Relaxed structures from a DFT study of Si on Ir's site at the coherent twin boundary on (111) in Ir (Fm-3m)

They can include metastable forms and reference structures, such as a clean host or a free molecule. Learned potentials proposed many of the starting structures, and made any amorphous part.

A guest at one site (Ir191Si), relaxed in r2SCAN:
192
Lattice="8.1569 -4.7094 0 0 9.4187 0 0 0 35.5277" pbc="T T T"
Ir 4.078 -2.355 0
Ir 6.797 -2.354 0
Ir 2.719 0.001 0
Ir 5.44 -0.001 0.004
Ir 1.36 2.354 0
Ir 4.078 2.354 0
Ir 6.797 2.355 0
Ir 0 4.709 0
Ir 2.719 4.712 0.004
Ir 5.438 4.709 0
Ir 8.154 4.708 0.004
Ir 1.36 7.064 0
Ir 5.438 -3.14 2.218
Ir 1.359 -0.783 2.219
Ir 4.078 -0.783 2.219
Ir 6.801 -0.787 2.229
Ir 0.001 1.569 2.219
Ir 2.719 1.57 2.226
Ir 5.437 1.569 2.219
Ir 1.361 3.924 2.219
Ir 4.077 3.924 2.219
Ir 6.794 3.923 2.229
Ir 0 6.279 2.218
Ir 2.719 6.283 2.229
Ir 6.8 -3.92 4.446
Ir 5.433 -1.57 4.446
Ir 8.152 -1.567 4.436
Ir 1.362 0.786 4.45
Ir 4.076 0.786 4.45
Ir 6.795 0.789 4.446
Ir 2.719 3.137 4.45
Ir 5.443 3.143 4.436
Ir 1.357 5.49 4.446
Ir 4.081 5.49 4.446
Ir 0.005 7.849 4.446
Ir 2.719 7.843 4.436
Ir 6.8 -2.351 6.654
Ir 0.003 0.002 6.653
Ir 2.719 0.015 6.681
Ir 5.435 0.002 6.653
Ir 8.155 -0.004 6.654
Ir 1.372 2.347 6.681
Ir 4.066 2.347 6.681
Ir 6.795 2.358 6.654
Ir 2.719 4.706 6.653
Ir 5.44 4.706 6.654
Ir 1.364 7.064 6.654
Ir 4.074 7.064 6.654
Ir 5.438 -3.14 8.878
Ir 1.36 -0.765 8.878
Ir 4.078 -0.765 8.878
Ir 6.799 -0.786 8.878
Ir 0.018 1.56 8.878
Si 2.719 1.57 8.878
Ir 5.42 1.56 8.878
Ir 1.377 3.914 8.878
Ir 4.061 3.914 8.878
Ir 6.795 3.923 8.878
Ir 0 6.279 8.878
Ir 2.719 6.281 8.878
Ir 6.8 -2.351 11.103
Ir 0.003 0.002 11.104
Ir 2.719 0.015 11.076
Ir 5.435 0.002 11.104
Ir 8.155 -0.004 11.103
Ir 1.372 2.347 11.076
Ir 4.066 2.347 11.076
Ir 6.795 2.358 11.103
Ir 2.719 4.706 11.104
Ir 5.44 4.706 11.103
Ir 1.364 7.064 11.103
Ir 4.074 7.064 11.103
Ir 6.8 -3.92 13.311
Ir 5.433 -1.57 13.311
Ir 8.152 -1.567 13.321
Ir 1.362 0.786 13.307
Ir 4.076 0.786 13.307
Ir 6.795 0.789 13.311
Ir 2.719 3.137 13.307
Ir 5.443 3.143 13.321
Ir 1.357 5.49 13.311
Ir 4.081 5.49 13.311
Ir 0.005 7.849 13.311
Ir 2.719 7.843 13.321
Ir 5.438 -3.14 15.539
Ir 1.359 -0.783 15.538
Ir 4.078 -0.783 15.538
Ir 6.801 -0.787 15.528
Ir 0.001 1.569 15.538
Ir 2.719 1.57 15.53
Ir 5.437 1.569 15.538
Ir 1.361 3.924 15.538
Ir 4.077 3.924 15.538
Ir 6.794 3.923 15.528
Ir 0 6.279 15.539
Ir 2.719 6.283 15.528
Ir 4.078 -2.355 17.757
Ir 6.797 -2.354 17.757
Ir 2.719 0.001 17.757
Ir 5.44 -0.001 17.753
Ir 1.36 2.354 17.757
Ir 4.078 2.354 17.757
Ir 6.797 2.355 17.757
Ir 0 4.709 17.757
Ir 2.719 4.712 17.753
Ir 5.438 4.709 17.757
Ir 8.154 4.708 17.753
Ir 1.36 7.064 17.757
Ir 6.797 -3.924 19.976
Ir 2.719 -1.569 19.977
Ir 5.438 -1.57 19.976
Ir 1.361 0.786 19.979
Ir 4.077 0.786 19.979
Ir 6.797 0.785 19.976
Ir 0 3.139 19.977
Ir 2.719 3.138 19.979
Ir 5.437 3.139 19.977
Ir 1.359 5.494 19.976
Ir 4.079 5.494 19.976
Ir 0 7.849 19.976
Ir 5.438 -3.14 22.202
Ir 1.359 -0.785 22.202
Ir 4.078 -0.785 22.202
Ir 6.797 -0.785 22.2
Ir 0 1.57 22.202
Ir 2.719 1.57 22.204
Ir 5.438 1.57 22.202
Ir 1.359 3.925 22.202
Ir 4.079 3.925 22.202
Ir 6.798 3.925 22.2
Ir 0 6.279 22.202
Ir 2.719 6.279 22.2
Ir 4.078 -2.355 24.412
Ir 6.797 -2.355 24.412
Ir -0.001 0 24.412
Ir 2.719 0 24.411
Ir 5.439 0 24.412
Ir 1.36 2.355 24.411
Ir 4.078 2.355 24.411
Ir 6.797 2.355 24.412
Ir 0 4.709 24.412
Ir 2.719 4.71 24.412
Ir 5.438 4.709 24.412
Ir 1.36 7.064 24.412
Ir 6.797 -3.924 26.642
Ir 2.719 -1.57 26.642
Ir 5.438 -1.57 26.642
Ir 1.36 0.785 26.642
Ir 4.078 0.785 26.642
Ir 6.798 0.785 26.642
Ir 0 3.139 26.642
Ir 2.719 3.139 26.642
Ir 5.438 3.139 26.642
Ir 1.359 5.495 26.642
Ir 4.079 5.495 26.642
Ir 0 7.849 26.642
Ir 4.078 -2.355 28.873
Ir 6.797 -2.355 28.873
Ir -0.001 0 28.873
Ir 2.719 0 28.873
Ir 5.439 0 28.873
Ir 1.36 2.355 28.873
Ir 4.078 2.355 28.873
Ir 6.797 2.355 28.873
Ir 0 4.709 28.873
Ir 2.719 4.71 28.873
Ir 5.438 4.709 28.873
Ir 1.36 7.064 28.873
Ir 5.438 -3.14 31.083
Ir 1.359 -0.785 31.082
Ir 4.078 -0.785 31.082
Ir 6.797 -0.785 31.084
Ir 0 1.57 31.082
Ir 2.719 1.57 31.081
Ir 5.438 1.57 31.082
Ir 1.359 3.925 31.082
Ir 4.079 3.925 31.082
Ir 6.798 3.925 31.084
Ir 0 6.279 31.083
Ir 2.719 6.279 31.084
Ir 6.797 -3.924 33.308
Ir 2.719 -1.569 33.307
Ir 5.438 -1.57 33.308
Ir 1.361 0.786 33.306
Ir 4.077 0.786 33.306
Ir 6.797 0.785 33.308
Ir 0 3.139 33.307
Ir 2.719 3.138 33.306
Ir 5.437 3.139 33.307
Ir 1.359 5.494 33.308
Ir 4.079 5.494 33.308
Ir 0 7.849 33.308

A guest at one site (Ir191Si), relaxed in r2SCAN:
192
Lattice="8.1569 -4.7094 0 0 9.4187 0 0 0 35.5277" pbc="T T T"
Ir 4.082 -2.357 0.009
Ir 0 0 0.002
Ir 5.438 0 -0.001
Ir 4.074 2.352 0.009
Ir 0 4.714 0.009
Ir 2.719 4.709 -0.001
Ir 5.436 -3.139 2.215
Ir 1.357 -0.783 2.22
Ir 4.075 -0.781 2.222
Ir 6.796 -0.79 2.222
Ir 0 1.567 2.22
Ir 2.721 1.571 2.215
Ir 5.443 1.571 2.222
Ir 1.361 3.919 2.222
Ir 4.082 3.928 2.222
Ir 6.8 3.926 2.22
Ir 0 6.277 2.215
Ir 2.714 6.281 2.222
Ir 2.717 -1.568 4.445
Ir 5.434 -1.571 4.446
Ir 4.079 0.788 4.446
Ir 6.8 0.782 4.446
Ir 0 3.137 4.445
Ir 2.722 3.139 4.446
Ir 5.44 3.141 4.445
Ir 1.357 5.492 4.446
Ir 4.077 5.498 4.446
Ir 6.807 -3.93 4.453
Ir 1.35 0.779 4.453
Ir 0 7.86 4.453
Ir 6.813 -2.382 6.648
Ir 2.688 0 6.648
Ir 1.344 2.327 6.648
Ir 6.813 2.382 6.648
Ir 5.469 4.71 6.648
Ir 1.343 7.091 6.648
Ir 4.079 -2.355 6.651
Si 0 0 6.684
Ir 5.438 0 6.651
Ir 4.077 2.354 6.651
Ir 0 4.711 6.651
Ir 2.719 4.709 6.651
Ir 5.44 -3.141 8.876
Ir 1.354 -0.781 8.856
Ir 4.077 -0.788 8.876
Ir 6.801 -0.785 8.876
Ir 0 1.563 8.856
Ir 2.717 1.569 8.876
Ir 5.436 1.572 8.876
Ir 1.356 3.925 8.876
Ir 4.08 3.922 8.876
Ir 6.803 3.928 8.856
Ir 0 6.281 8.876
Ir 2.721 6.282 8.876
Ir 4.077 -2.354 11.109
Ir 6.795 -2.356 11.104
Ir 0 0 11.088
Ir 2.719 0.003 11.104
Ir 5.438 0 11.103
Ir 1.362 2.353 11.104
Ir 4.08 2.355 11.109
Ir 6.8 2.354 11.104
Ir 0 4.708 11.109
Ir 2.719 4.709 11.103
Ir 5.438 4.712 11.104
Ir 1.357 7.063 11.104
Ir 6.799 -3.925 13.312
Ir 2.718 -1.569 13.314
Ir 5.439 -1.571 13.312
Ir 1.358 0.784 13.312
Ir 4.077 0.785 13.312
Ir 6.798 0.786 13.312
Ir 0 3.138 13.314
Ir 2.718 3.139 13.312
Ir 5.439 3.14 13.314
Ir 1.359 5.495 13.312
Ir 4.079 5.494 13.312
Ir 0 7.851 13.312
Ir 5.438 -3.139 15.537
Ir 1.359 -0.785 15.537
Ir 4.08 -0.785 15.536
Ir 6.797 -0.784 15.536
Ir 0 1.57 15.537
Ir 2.719 1.57 15.537
Ir 5.437 1.569 15.536
Ir 1.36 3.926 15.536
Ir 4.077 3.924 15.536
Ir 6.797 3.925 15.537
Ir 0 6.279 15.537
Ir 2.72 6.278 15.536
Ir 4.079 -2.355 17.757
Ir 6.798 -2.355 17.758
Ir 0 0 17.759
Ir 2.719 0 17.758
Ir 5.438 0 17.757
Ir 1.359 2.354 17.758
Ir 4.078 2.354 17.757
Ir 6.798 2.355 17.758
Ir 0 4.71 17.757
Ir 2.719 4.709 17.757
Ir 5.438 4.709 17.758
Ir 1.359 7.064 17.758
Ir 6.797 -3.924 19.979
Ir 2.719 -1.57 19.978
Ir 5.438 -1.569 19.978
Ir 1.36 0.785 19.979
Ir 4.079 0.785 19.978
Ir 6.797 0.785 19.978
Ir 0 3.14 19.978
Ir 2.719 3.14 19.978
Ir 5.438 3.139 19.978
Ir 1.36 5.494 19.978
Ir 4.078 5.494 19.978
Ir 0 7.849 19.979
Ir 5.438 -3.14 22.203
Ir 1.359 -0.785 22.204
Ir 4.079 -0.785 22.203
Ir 6.797 -0.785 22.203
Ir 0 1.569 22.204
Ir 2.719 1.57 22.203
Ir 5.438 1.57 22.203
Ir 1.359 3.925 22.203
Ir 4.078 3.924 22.203
Ir 6.798 3.925 22.204
Ir 0 6.279 22.203
Ir 2.719 6.279 22.203
Ir 4.079 -2.355 24.413
Ir 6.797 -2.355 24.413
Ir 0 0 24.412
Ir 2.719 0 24.413
Ir 5.438 0 24.413
Ir 1.36 2.355 24.413
Ir 4.078 2.355 24.413
Ir 6.797 2.354 24.413
Ir 0 4.71 24.413
Ir 2.719 4.709 24.413
Ir 5.438 4.709 24.413
Ir 1.36 7.064 24.413
Ir 6.798 -3.925 26.643
Ir 2.719 -1.57 26.643
Ir 5.438 -1.57 26.643
Ir 1.359 0.785 26.643
Ir 4.078 0.785 26.643
Ir 6.797 0.785 26.643
Ir 0 3.14 26.643
Ir 2.719 3.139 26.643
Ir 5.438 3.14 26.643
Ir 1.36 5.495 26.643
Ir 4.079 5.494 26.643
Ir 0 7.849 26.643
Ir 4.078 -2.354 28.875
Ir 6.797 -2.354 28.873
Ir 0 0 28.873
Ir 2.72 0 28.873
Ir 5.438 0 28.873
Ir 1.36 2.355 28.873
Ir 4.079 2.355 28.875
Ir 6.797 2.354 28.873
Ir 0 4.709 28.875
Ir 2.719 4.709 28.873
Ir 5.437 4.709 28.873
Ir 1.36 7.064 28.873
Ir 5.438 -3.14 31.083
Ir 1.358 -0.784 31.081
Ir 4.078 -0.785 31.084
Ir 6.797 -0.785 31.084
Ir 0 1.569 31.081
Ir 2.719 1.57 31.083
Ir 5.438 1.57 31.084
Ir 1.359 3.924 31.084
Ir 4.078 3.924 31.084
Ir 6.798 3.925 31.081
Ir 0 6.28 31.083
Ir 2.719 6.279 31.084
Ir 6.798 -3.925 33.307
Ir 2.721 -1.571 33.31
Ir 5.437 -1.57 33.306
Ir 1.359 0.785 33.307
Ir 4.078 0.786 33.306
Ir 6.798 0.785 33.306
Ir 0 3.141 33.31
Ir 2.719 3.139 33.306
Ir 5.436 3.139 33.31
Ir 1.359 5.494 33.306
Ir 4.079 5.495 33.306
Ir 0 7.849 33.307
Ir 6.798 -2.354 35.524
Ir 2.72 -0.001 35.524
Ir 1.359 2.356 35.524
Ir 6.796 2.355 35.524
Ir 5.437 4.708 35.524
Ir 1.361 7.064 35.524

A guest at one site (Ir191Si), relaxed in r2SCAN:
192
Lattice="8.1569 -4.7094 0 0 9.4187 0 0 0 35.5277" pbc="T T T"
Ir 0.002 0.001 -0.001
Ir 2.717 0.001 -0.001
Ir 5.435 0.004 0.002
Ir 8.155 -0.005 0.002
Ir 1.359 2.352 -0.001
Ir 6.802 2.356 0.002
Ir 2.721 4.705 0.002
Ir 5.441 4.713 0.002
Ir 4.073 7.065 0.002
Ir 5.438 -3.135 2.221
Ir 1.359 -0.773 2.232
Ir 4.077 -0.784 2.221
Ir 6.794 -0.787 2.221
Ir 0.011 1.564 2.232
Ir 2.708 1.564 2.232
Ir 5.438 1.574 2.221
Ir 1.359 3.923 2.221
Ir 4.082 3.922 2.221
Ir 6.799 3.925 2.221
Ir 0.004 6.277 2.221
Ir 2.715 6.277 2.221
Ir 6.825 -3.924 4.44
Ir 5.438 -1.57 4.44
Ir 2.705 -1.546 4.44
Si 1.359 0.785 4.436
Ir 4.05 0.785 4.44
Ir 6.797 0.785 4.441
Ir 0.014 3.115 4.44
Ir 2.705 3.115 4.44
Ir 5.438 3.14 4.44
Ir 1.359 5.494 4.44
Ir 4.078 5.494 4.441
Ir 0.014 7.873 4.44
Ir 4.082 -2.352 6.644
Ir 6.8 -2.356 6.643
Ir 0.016 0.009 6.631
Ir 2.703 0.009 6.631
Ir 5.438 -0.004 6.644
Ir 1.359 2.336 6.631
Ir 4.076 2.353 6.643
Ir 6.794 2.357 6.644
Ir 0.004 4.711 6.644
Ir 2.715 4.711 6.644
Ir 5.438 4.705 6.644
Ir 1.359 7.067 6.643
Ir 1.359 -0.785 8.877
Ir 4.075 -0.783 8.882
Ir 6.801 -0.785 8.873
Ir 0 1.57 8.877
Ir 2.719 1.57 8.877
Ir 5.435 1.567 8.873
Ir 8.155 1.574 8.873
Ir 1.359 3.921 8.882
Ir 4.074 3.924 8.873
Ir 6.801 3.926 8.882
Ir 2.72 6.283 8.873
Ir 5.44 6.276 8.873
Ir 4.08 -2.354 11.104
Ir 6.798 -2.355 11.106
Ir 0 0 11.106
Ir 2.719 0 11.106
Ir 5.438 -0.002 11.104
Ir 1.359 2.355 11.106
Ir 4.078 2.355 11.106
Ir 6.795 2.356 11.104
Ir 0.002 4.71 11.104
Ir 2.717 4.71 11.104
Ir 5.438 4.707 11.104
Ir 1.359 7.064 11.106
Ir 6.798 -3.924 13.315
Ir 2.719 -1.57 13.315
Ir 5.438 -1.57 13.315
Ir 1.359 0.785 13.315
Ir 4.078 0.785 13.315
Ir 6.797 0.785 13.309
Ir 0 3.139 13.315
Ir 2.719 3.139 13.315
Ir 5.438 3.14 13.315
Ir 1.359 5.494 13.315
Ir 4.078 5.494 13.309
Ir 0 7.849 13.315
Ir 5.438 -3.139 15.538
Ir 1.359 -0.785 15.538
Ir 4.079 -0.785 15.538
Ir 6.797 -0.785 15.538
Ir 0 1.57 15.538
Ir 2.719 1.57 15.538
Ir 5.438 1.57 15.538
Ir 1.359 3.926 15.538
Ir 4.078 3.924 15.538
Ir 6.796 3.924 15.538
Ir 0 6.279 15.538
Ir 2.719 6.279 15.538
Ir 4.078 -2.355 17.759
Ir 6.797 -2.355 17.759
Ir 0 0 17.759
Ir 2.719 0 17.759
Ir 5.438 0 17.759
Ir 1.359 2.355 17.759
Ir 4.078 2.355 17.759
Ir 6.797 2.354 17.759
Ir 0 4.71 17.759
Ir 2.719 4.71 17.759
Ir 5.438 4.709 17.759
Ir 1.359 7.064 17.759
Ir 6.797 -3.924 19.98
Ir 2.719 -1.57 19.98
Ir 5.438 -1.57 19.98
Ir 1.359 0.785 19.981
Ir 4.078 0.785 19.98
Ir 6.797 0.785 19.98
Ir 0 3.14 19.98
Ir 2.719 3.14 19.98
Ir 5.438 3.14 19.98
Ir 1.359 5.494 19.98
Ir 4.078 5.494 19.98
Ir 0 7.849 19.98
Ir 5.438 -3.14 22.204
Ir 1.359 -0.785 22.204
Ir 4.079 -0.785 22.204
Ir 6.797 -0.785 22.204
Ir 0 1.57 22.204
Ir 2.719 1.57 22.204
Ir 5.438 1.57 22.204
Ir 1.359 3.925 22.204
Ir 4.078 3.924 22.204
Ir 6.797 3.924 22.204
Ir 0 6.279 22.204
Ir 2.719 6.279 22.204
Ir 4.078 -2.355 24.414
Ir 6.797 -2.354 24.413
Ir 0 0 24.413
Ir 2.719 0 24.413
Ir 5.438 0 24.414
Ir 1.359 2.354 24.413
Ir 4.079 2.355 24.413
Ir 6.797 2.355 24.414
Ir 0 4.709 24.414
Ir 2.719 4.709 24.414
Ir 5.438 4.709 24.414
Ir 1.359 7.064 24.413
Ir 6.797 -3.924 26.643
Ir 2.719 -1.57 26.643
Ir 5.437 -1.57 26.646
Ir 1.359 0.785 26.643
Ir 4.079 0.785 26.643
Ir 6.797 0.785 26.643
Ir 0 3.139 26.643
Ir 2.719 3.139 26.643
Ir 5.438 3.14 26.646
Ir 1.359 5.494 26.646
Ir 4.078 5.494 26.643
Ir 0 7.849 26.643
Ir 4.079 -2.355 28.875
Ir 6.798 -2.355 28.874
Ir 0.001 0 28.872
Ir 2.718 0 28.872
Ir 5.438 0 28.875
Ir 1.359 2.354 28.872
Ir 4.078 2.354 28.874
Ir 6.797 2.355 28.875
Ir 0 4.709 28.875
Ir 2.719 4.709 28.875
Ir 5.438 4.709 28.875
Ir 1.359 7.064 28.874
Ir 5.438 -3.139 31.083
Ir 1.359 -0.784 31.083
Ir 4.08 -0.786 31.086
Ir 6.797 -0.785 31.083
Ir 0 1.569 31.083
Ir 2.718 1.569 31.083
Ir 5.438 1.57 31.083
Ir 1.359 3.926 31.086
Ir 4.079 3.924 31.083
Ir 6.796 3.924 31.086
Ir 0.001 6.279 31.083
Ir 2.718 6.279 31.083
Ir 6.797 -3.925 33.304
Ir 2.72 -1.57 33.304
Ir 5.442 -1.572 33.315
Ir 1.359 0.785 33.31
Ir 4.079 0.784 33.304
Ir 6.797 0.785 33.306
Ir 0 3.14 33.304
Ir 2.718 3.14 33.304
Ir 5.434 3.137 33.315
Ir 1.359 5.498 33.315
Ir 4.078 5.494 33.306
Ir -0.001 7.849 33.304
Ir 6.795 -2.354 35.522
Ir 4.08 2.356 35.522
Ir 1.359 7.062 35.522

A guest at one site (Ir191Si), relaxed in r2SCAN:
192
Lattice="8.1569 -4.7094 0 0 9.4187 0 0 0 35.5277" pbc="T T T"
Ir 6.797 -2.35 0.001
Ir 0.002 0.001 0.001
Ir 2.719 0.012 0.011
Ir 5.436 0.001 0.001
Ir 8.153 -0.002 0.001
Ir 1.37 2.349 0.011
Ir 4.068 2.349 0.011
Ir 6.797 2.359 0.001
Ir 2.719 4.707 0.001
Ir 5.442 4.707 0.001
Ir 1.363 7.062 0.001
Ir 4.075 7.062 0.001
Ir 5.438 -3.14 2.217
Ir 1.373 -0.76 2.217
Ir 4.065 -0.76 2.217
Ir 6.797 -0.785 2.217
Ir 0.029 1.569 2.217
Si 2.719 1.57 2.211
Ir 5.409 1.569 2.217
Ir 1.374 3.9 2.217
Ir 4.064 3.9 2.217
Ir 6.797 3.925 2.217
Ir 0 6.279 2.217
Ir 2.719 6.279 2.217
Ir 2.719 -1.567 4.435
Ir 5.441 -1.567 4.436
Ir 1.369 0.79 4.426
Ir 4.069 0.79 4.426
Ir 6.797 0.781 4.436
Ir 0.002 3.138 4.435
Ir 2.719 3.128 4.426
Ir 5.436 3.138 4.435
Ir 8.153 3.142 4.436
Ir 1.363 5.496 4.436
Ir 4.075 5.496 4.436
Ir 6.798 5.49 4.436
Ir 6.801 -2.359 6.643
Ir 4.08 -2.35 6.643
Ir 2.719 0.003 6.647
Ir 1.362 2.353 6.647
Ir 4.076 2.353 6.647
Ir 6.794 2.351 6.643
Ir 0.005 4.708 6.643
Ir 5.433 4.708 6.643
Ir 1.358 7.069 6.643
Ir 5.441 -0.002 6.651
Ir 2.719 4.712 6.651
Ir 8.154 4.708 6.651
Ir 5.438 -3.14 8.876
Ir 1.36 -0.785 8.879
Ir 4.078 -0.785 8.879
Ir 6.792 -0.782 8.867
Ir 0 1.571 8.879
Ir 2.719 1.57 8.873
Ir 5.438 1.571 8.879
Ir 1.359 3.924 8.879
Ir 4.079 3.924 8.879
Ir 6.803 3.928 8.867
Ir 0 6.279 8.876
Ir 2.719 6.273 8.867
Ir 6.797 -2.353 11.104
Ir 0 0 11.107
Ir 2.719 -0.001 11.105
Ir 5.438 0 11.107
Ir 8.155 -0.001 11.104
Ir 1.359 2.355 11.105
Ir 4.079 2.355 11.105
Ir 6.798 2.357 11.104
Ir 2.719 4.709 11.107
Ir 5.44 4.709 11.104
Ir 1.361 7.062 11.104
Ir 4.077 7.062 11.104
Ir 6.797 -3.925 13.315
Ir 2.719 -1.57 13.314
Ir 5.438 -1.57 13.315
Ir 1.359 0.785 13.315
Ir 4.079 0.785 13.315
Ir 6.798 0.785 13.315
Ir 0 3.14 13.314
Ir 2.719 3.14 13.315
Ir 5.438 3.14 13.314
Ir 1.36 5.495 13.315
Ir 4.078 5.495 13.315
Ir 0 7.849 13.315
Ir 5.438 -3.14 15.539
Ir 1.36 -0.785 15.539
Ir 4.078 -0.785 15.539
Ir 6.797 -0.785 15.537
Ir 0 1.57 15.539
Ir 2.719 1.57 15.538
Ir 5.438 1.57 15.539
Ir 1.359 3.924 15.539
Ir 4.079 3.924 15.539
Ir 6.798 3.925 15.537
Ir 0 6.279 15.539
Ir 2.719 6.279 15.537
Ir 4.078 -2.355 17.76
Ir 6.798 -2.355 17.76
Ir 0 0 17.76
Ir 2.719 0 17.76
Ir 5.438 0 17.76
Ir 1.36 2.355 17.76
Ir 4.078 2.355 17.76
Ir 6.797 2.355 17.76
Ir 0 4.709 17.76
Ir 2.719 4.71 17.76
Ir 5.438 4.709 17.76
Ir 1.36 7.064 17.76
Ir 6.797 -3.925 19.981
Ir 2.719 -1.57 19.981
Ir 5.438 -1.57 19.981
Ir 1.359 0.785 19.98
Ir 4.079 0.785 19.98
Ir 6.797 0.785 19.981
Ir 0 3.14 19.981
Ir 2.719 3.14 19.98
Ir 5.438 3.14 19.981
Ir 1.36 5.494 19.981
Ir 4.078 5.494 19.981
Ir 0 7.849 19.981
Ir 5.438 -3.14 22.205
Ir 1.36 -0.785 22.205
Ir 4.078 -0.785 22.205
Ir 6.797 -0.785 22.205
Ir 0 1.57 22.205
Ir 2.719 1.57 22.204
Ir 5.438 1.57 22.205
Ir 1.359 3.924 22.205
Ir 4.079 3.924 22.205
Ir 6.798 3.925 22.205
Ir 0 6.279 22.205
Ir 2.719 6.279 22.205
Ir 4.079 -2.355 24.414
Ir 6.797 -2.355 24.414
Ir 0 0 24.415
Ir 2.719 0 24.413
Ir 5.438 0 24.415
Ir 1.359 2.355 24.413
Ir 4.079 2.355 24.413
Ir 6.798 2.355 24.414
Ir 0 4.71 24.414
Ir 2.719 4.71 24.415
Ir 5.438 4.71 24.414
Ir 1.359 7.064 24.414
Ir 6.798 -3.924 26.646
Ir 2.719 -1.569 26.645
Ir 5.438 -1.57 26.646
Ir 1.36 0.785 26.642
Ir 4.078 0.785 26.642
Ir 6.797 0.785 26.646
Ir 0.001 3.139 26.645
Ir 2.719 3.139 26.642
Ir 5.437 3.139 26.645
Ir 1.359 5.494 26.646
Ir 4.078 5.494 26.646
Ir 0 7.849 26.646
Ir 4.078 -2.355 28.874
Ir 6.797 -2.354 28.874
Ir 2.719 0.001 28.874
Ir 5.44 -0.001 28.877
Ir 1.36 2.354 28.874
Ir 4.078 2.354 28.874
Ir 6.797 2.355 28.874
Ir 0 4.709 28.874
Ir 2.719 4.712 28.877
Ir 5.438 4.709 28.874
Ir 8.155 4.708 28.877
Ir 1.36 7.064 28.874
Ir 5.438 -3.14 31.083
Ir 1.359 -0.785 31.08
Ir 4.079 -0.785 31.08
Ir 6.801 -0.787 31.092
Ir 0 1.569 31.08
Ir 2.719 1.57 31.086
Ir 5.438 1.569 31.08
Ir 1.36 3.925 31.08
Ir 4.078 3.925 31.08
Ir 6.794 3.922 31.092
Ir 0 6.279 31.083
Ir 2.719 6.284 31.092
Ir 6.801 -3.92 33.309
Ir 5.432 -1.569 33.309
Ir 8.155 -1.569 33.301
Ir 1.362 0.786 33.307
Ir 4.076 0.786 33.307
Ir 6.794 0.789 33.309
Ir 2.719 3.137 33.307
Ir 5.44 3.141 33.301
Ir 1.358 5.489 33.309
Ir 4.08 5.489 33.309
Ir 0.006 7.85 33.309
Ir 2.719 7.846 33.301
